Relaxed structures: Pm-3m MgPd(100) on I4/mcm Ba3SiO5(001)

5 cells of MgPd(100) on 1 of Ba3SiO5(001), with [02-1] along [100]; the film is strained by +3.2% and +3.2% in the plane and −3.8% along its normal. The learned potential PET-MAD placed the film on the substrate, for up to three pairs of terminations. DFT then relaxed up to 6 Å on each side of the interface, with the rest of the substrate held and the rest of the film rigid, and the same atoms of each slab alone.

The interface (24 Ba, 20 Mg, 40 O, 20 Pd and 8 Si atoms), relaxed in r2SCAN+rVV10:
112
Lattice="7.2517 0 0 0 7.2517 0 0 0 50.4" pbc="T T F"
Ba 6.087 1.927 7.736
Ba 1.157 5.317 7.732
O 7.238 7.24 7.673
O 0.989 2.771 9.349
O 6.267 4.454 9.332
O 4.512 1.065 9.441
O 2.743 6.19 9.427
Si 0.001 3.621 10.334
Si 3.626 7.249 10.312
Ba 3.626 3.628 10.406
Ba 0.002 0.002 10.457
O 2.65 0.859 11.344
O 6.375 2.658 11.344
O 0.876 4.599 11.332
O 4.601 6.378 11.338
O 0 0 13.146
Ba 4.944 1.318 13.146
Ba 1.318 2.308 13.146
O 3.626 3.626 13.146
Ba 5.934 4.944 13.146
Ba 2.308 5.934 13.146
O 2.697 0.929 14.973
O 6.323 2.697 14.973
O 0.929 4.555 14.973
O 4.555 6.323 14.973
Ba 0 0 15.956
Si 3.626 0 15.956
Si 0 3.626 15.956
Ba 3.626 3.626 15.956
O 4.555 0.929 16.94
O 0.929 2.697 16.94
O 6.323 4.555 16.94
O 2.697 6.323 16.94
O 0 0 18.767
Ba 2.308 1.318 18.767
Ba 5.934 2.308 18.767
O 3.626 3.626 18.767
Ba 1.318 4.944 18.767
Ba 4.944 5.934 18.767
O 4.555 0.929 20.593
O 0.929 2.697 20.593
O 6.323 4.555 20.593
O 2.697 6.323 20.593
Ba 0 0 21.577
Si 3.626 0 21.577
Si 0 3.626 21.577
Ba 3.626 3.626 21.577
O 2.697 0.929 22.561
O 6.323 2.697 22.561
O 0.929 4.555 22.561
O 4.555 6.323 22.561
Ba 4.938 1.306 24.394
Ba 1.293 2.319 24.411
O 3.625 3.626 24.449
Ba 5.958 4.933 24.41
Ba 2.314 5.947 24.394
O 0 0 24.456
O 2.679 0.894 26.186
O 6.316 2.716 26.177
O 0.933 4.535 26.176
O 4.575 6.361 26.181
Ba 3.625 3.627 27.05
Ba -0.001 0 27.121
Si 7.25 3.626 27.209
Si 3.627 7.251 27.193
O 0.969 2.625 28.061
O 6.28 4.628 28.06
O 4.507 0.962 28.179
O 2.747 6.282 28.173
Ba 2.43 1.625 29.827
Ba 4.822 5.632 29.827
O 3.624 3.629 30.692
Pd 4.893 2.944 32.332
Pd 2.353 4.315 32.331
Pd 3.62 0.002 32.483
Pd 0.686 1.294 32.473
Pd 6.563 5.959 32.474
Mg 7.25 3.627 33.609
Mg 5.75 0.814 33.788
Mg 2.859 2.187 33.803
Mg 4.388 5.071 33.803
Mg 1.495 6.442 33.792
Pd 0.734 1.448 35.347
Pd 5.102 2.915 35.31
Pd 2.145 4.341 35.311
Pd 6.512 5.809 35.348
Pd 3.623 0.003 35.357
Mg 5.803 0.732 36.81
Mg 2.909 2.183 36.807
Mg 7.249 3.629 36.784
Mg 4.338 5.073 36.807
Mg 1.444 6.525 36.811
Pd 3.623 0.003 38.339
Pd 0.722 1.453 38.339
Pd 5.074 2.903 38.339
Pd 2.173 4.354 38.339
Pd 6.524 5.804 38.339
Mg 5.801 0.726 39.841
Mg 2.9 2.177 39.841
Mg 7.251 3.627 39.841
Mg 4.35 5.077 39.841
Mg 1.45 6.528 39.841
Pd 3.623 0.001 41.399
Pd 0.722 1.451 41.399
Pd 5.073 2.902 41.399
Pd 2.173 4.352 41.399
Pd 6.524 5.803 41.399
Mg 5.795 0.724 42.799
Mg 2.894 2.175 42.799
Mg 7.245 3.625 42.799
Mg 4.344 5.075 42.799
Mg 1.444 6.526 42.799

The strained slab of Pm-3m MgPd(100) alone (20 Mg and 20 Pd atoms), relaxed in r2SCAN+rVV10:
40
Lattice="7.2517 0 0 0 7.2517 0 0 0 24" pbc="T T F"
Pd 3.624 0.007 6.806
Pd 0.725 1.452 6.806
Pd 5.071 2.902 6.806
Pd 2.173 4.354 6.806
Pd 6.524 5.809 6.806
Mg 5.8 0.73 8.129
Mg 2.898 2.18 8.13
Mg 7.248 3.63 8.125
Mg 4.349 5.08 8.126
Mg 1.449 6.53 8.128
Pd 3.624 0.004 9.697
Pd 0.723 1.454 9.697
Pd 5.075 2.906 9.697
Pd 2.173 4.355 9.697
Pd 6.525 5.806 9.697
Mg 5.8 0.729 11.167
Mg 2.899 2.18 11.167
Mg 7.25 3.63 11.167
Mg 4.349 5.08 11.167
Mg 1.448 6.531 11.167
Pd 3.624 0.004 12.692
Pd 0.723 1.454 12.692
Pd 5.074 2.905 12.692
Pd 2.174 4.355 12.692
Pd 6.525 5.806 12.692
Mg 5.801 0.728 14.194
Mg 2.901 2.178 14.194
Mg 0 3.628 14.194
Mg 4.351 5.079 14.194
Mg 1.45 6.529 14.194
Pd 3.624 0.003 15.752
Pd 0.723 1.453 15.752
Pd 5.074 2.903 15.752
Pd 2.174 4.354 15.752
Pd 6.524 5.804 15.752
Mg 5.795 0.726 17.152
Mg 2.895 2.176 17.152
Mg 7.246 3.627 17.152
Mg 4.345 5.077 17.152
Mg 1.444 6.527 17.152

The interface (24 Ba, 20 Mg, 40 O, 20 Pd and 8 Si atoms), relaxed in r2SCAN+rVV10:
112
Lattice="7.2517 0 0 0 7.2517 0 0 0 50.4" pbc="T T F"
O 7.238 7.24 7.492
Ba 6.087 1.927 7.555
Ba 1.157 5.317 7.551
O 0.989 2.771 9.167
O 6.267 4.454 9.151
O 2.743 6.19 9.245
O 4.512 1.065 9.259
Si 3.626 7.249 10.13
Si 0.001 3.621 10.153
Ba 3.626 3.628 10.224
Ba 0.002 0.002 10.276
O 2.65 0.859 11.163
O 6.375 2.658 11.163
O 0.876 4.599 11.151
O 4.601 6.378 11.157
O 0 0 12.965
Ba 4.944 1.318 12.965
Ba 1.318 2.308 12.965
O 3.626 3.626 12.965
Ba 5.934 4.944 12.965
Ba 2.308 5.934 12.965
O 2.697 0.929 14.791
O 6.323 2.697 14.791
O 0.929 4.555 14.791
O 4.555 6.323 14.791
Ba 0 0 15.775
Si 3.626 0 15.775
Si 0 3.626 15.775
Ba 3.626 3.626 15.775
O 4.555 0.929 16.759
O 0.929 2.697 16.759
O 6.323 4.555 16.759
O 2.697 6.323 16.759
O 0 0 18.585
Ba 2.308 1.318 18.585
Ba 5.934 2.308 18.585
O 3.626 3.626 18.585
Ba 1.318 4.944 18.585
Ba 4.944 5.934 18.585
O 4.555 0.929 20.412
O 0.929 2.697 20.412
O 6.323 4.555 20.412
O 2.697 6.323 20.412
Ba 0 0 21.396
Si 3.626 0 21.396
Si 0 3.626 21.396
Ba 3.626 3.626 21.396
O 2.697 0.929 22.38
O 6.323 2.697 22.38
O 0.929 4.555 22.38
O 4.555 6.323 22.38
Ba 4.948 1.294 24.203
Ba 1.282 2.315 24.215
Ba 5.969 4.942 24.221
Ba 2.306 5.958 24.2
O 7.25 0 24.282
O 3.629 3.626 24.268
O 2.674 0.891 25.983
O 6.339 2.708 25.997
O 0.923 4.561 26.007
O 4.566 6.354 26.023
Ba 3.634 3.619 26.78
Ba 0.01 0 26.976
Si 3.617 0.016 27.012
Si 0.005 3.629 27.035
O 1.004 2.653 27.888
O 6.26 4.595 27.899
O 4.487 1.014 27.973
O 2.736 6.319 28.013
Ba 2.526 1.73 29.647
Ba 4.716 5.524 29.635
O 3.625 3.637 30.931
Mg 4.915 2.999 32.383
Mg 2.339 4.283 32.383
Mg 0.651 1.405 32.706
Mg 6.602 5.887 32.698
Mg 3.631 0.014 32.756
Pd 0 3.647 33.918
Pd 1.512 6.459 34.049
Pd 5.743 0.83 34.053
Pd 2.864 2.159 34.089
Pd 4.392 5.122 34.088
Mg 5.089 2.95 35.535
Mg 2.165 4.337 35.533
Mg 3.627 0.016 35.643
Mg 0.711 1.451 35.596
Mg 6.544 5.837 35.593
Pd 5.794 0.764 37.109
Pd 2.905 2.207 37.123
Pd 0.002 3.644 37.099
Pd 4.35 5.08 37.123
Pd 1.461 6.522 37.109
Mg 3.627 0.018 38.641
Mg 0.727 1.468 38.641
Mg 5.077 2.919 38.641
Mg 2.177 4.369 38.641
Mg 6.528 5.819 38.641
Pd 5.805 0.742 40.115
Pd 2.905 2.192 40.115
Pd 0.004 3.642 40.115
Pd 4.355 5.093 40.115
Pd 1.454 6.543 40.115
Mg 3.627 0.019 41.684
Mg 0.726 1.469 41.684
Mg 5.077 2.92 41.684
Mg 2.177 4.37 41.684
Mg 6.528 5.82 41.684
Pd 5.802 0.744 42.989
Pd 2.901 2.194 42.989
Pd 0.001 3.644 42.989
Pd 4.352 5.095 42.989
Pd 1.451 6.545 42.989

The strained slab of Pm-3m MgPd(100) alone (20 Mg and 20 Pd atoms), relaxed in r2SCAN+rVV10:
40
Lattice="7.2517 0 0 0 7.2517 0 0 0 24" pbc="T T F"
Mg 3.628 0.021 6.834
Mg 0.727 1.47 6.834
Mg 5.077 2.922 6.834
Mg 2.176 4.371 6.835
Mg 6.528 5.821 6.835
Pd 5.803 0.747 8.224
Pd 2.902 2.195 8.224
Pd 0 3.645 8.225
Pd 4.351 5.097 8.225
Pd 1.453 6.546 8.225
Mg 3.628 0.019 9.772
Mg 0.727 1.47 9.772
Mg 5.077 2.921 9.771
Mg 2.176 4.37 9.772
Mg 6.528 5.822 9.772
Pd 5.803 0.745 11.286
Pd 2.902 2.194 11.286
Pd 0 3.645 11.286
Pd 4.352 5.095 11.286
Pd 1.451 6.546 11.286
Mg 3.626 0.019 12.806
Mg 0.725 1.469 12.806
Mg 5.076 2.919 12.806
Mg 2.175 4.37 12.806
Mg 6.527 5.82 12.806
Pd 5.804 0.742 14.28
Pd 2.903 2.193 14.28
Pd 0.003 3.643 14.28
Pd 4.354 5.093 14.28
Pd 1.453 6.544 14.28
Mg 3.626 0.02 15.85
Mg 0.725 1.47 15.85
Mg 5.076 2.921 15.85
Mg 2.175 4.371 15.85
Mg 6.526 5.821 15.85
Pd 5.801 0.744 17.154
Pd 2.9 2.195 17.154
Pd 7.251 3.645 17.154
Pd 4.35 5.095 17.154
Pd 1.45 6.546 17.154
